Relaxed crystal structures

Rb2Te (Fddd), relaxed in r2SCAN+rVV10:
{"group": "Fddd", "origin": 1, "cell": {"a": 11.851, "b": 6.065, "c": 13.778}, "sites": [["Te", "8a", 0, 0, 0], ["Rb", "16e", 0.3226, 0, 0]]}

Rb2Te (P6222), relaxed in r2SCAN+rVV10:
{"group": "P6_222", "cell": {"a": 6.417, "c": 10.44}, "sites": [["Te", "3d", 0.5, 0, 0.5], ["Rb", "6j", 0.1754, 0.3508, 0.5]]}

Rb2Te (I41/amd), relaxed in r2SCAN+rVV10:
{"group": "I4_1/amd", "origin": 1, "cell": {"a": 6.869, "c": 18.274}, "sites": [["Te", "4a", 0, 0, 0], ["Rb", "8e", 0, 0, 0.196]]}

Rb2Te (P63/m), relaxed in r2SCAN+rVV10:
{"group": "P6_3/m", "cell": {"a": 14.223, "c": 5.358}, "sites": [["Te", "6h", 0.1411, 0.7057, 0.25], ["Rb", "6h", 0.526, 0.374, 0.25], ["Rb", "6h", 0.2716, -0.006, 0.25]]}

Rb2Te (R-3), relaxed in r2SCAN+rVV10:
{"group": "R-3", "cell": {"a": 15.981, "c": 14.582}, "sites": [["Te", "18f", 0.1307, 0.4104, 0.0081], ["Rb", "18f", 0.2437, 0.0501, 0.1007], ["Rb", "18f", 0.1543, 0.442, 0.2626]]}

Rb2Te (P-3m1), relaxed in r2SCAN+rVV10:
{"group": "P-3m1", "cell": {"a": 5.557, "c": 4.885}, "sites": [["Te", "1a", 0, 0, 0], ["Rb", "2d", "1/3", "2/3", 0.3264]]}

Rb2Te (P-1), relaxed in r2SCAN+rVV10:
{"group": "P-1", "cell": {"a": 10.409, "b": 10.63, "c": 10.487, "alpha": 99.6, "beta": 100.42, "gamma": 98.86}, "sites": [["Te", "2i", 0.5897, 0.3379, 0.1648], ["Te", "2i", 0.1428, 0.5931, 0.2799], ["Te", "2i", 0.2697, 0.1377, 0.5167], ["Rb", "2i", 0.285, 0.3017, 0.2482], ["Rb", "2i", 0.8794, 0.3529, 0.0522], ["Rb", "2i", 0.0083, 0.8856, 0.3243], ["Rb", "2i", 0.8321, 0.5491, 0.421], ["Rb", "2i", 0.3877, 0.8362, 0.5621], ["Rb", "2i", 0.5047, 0.3403, 0.8144]]}
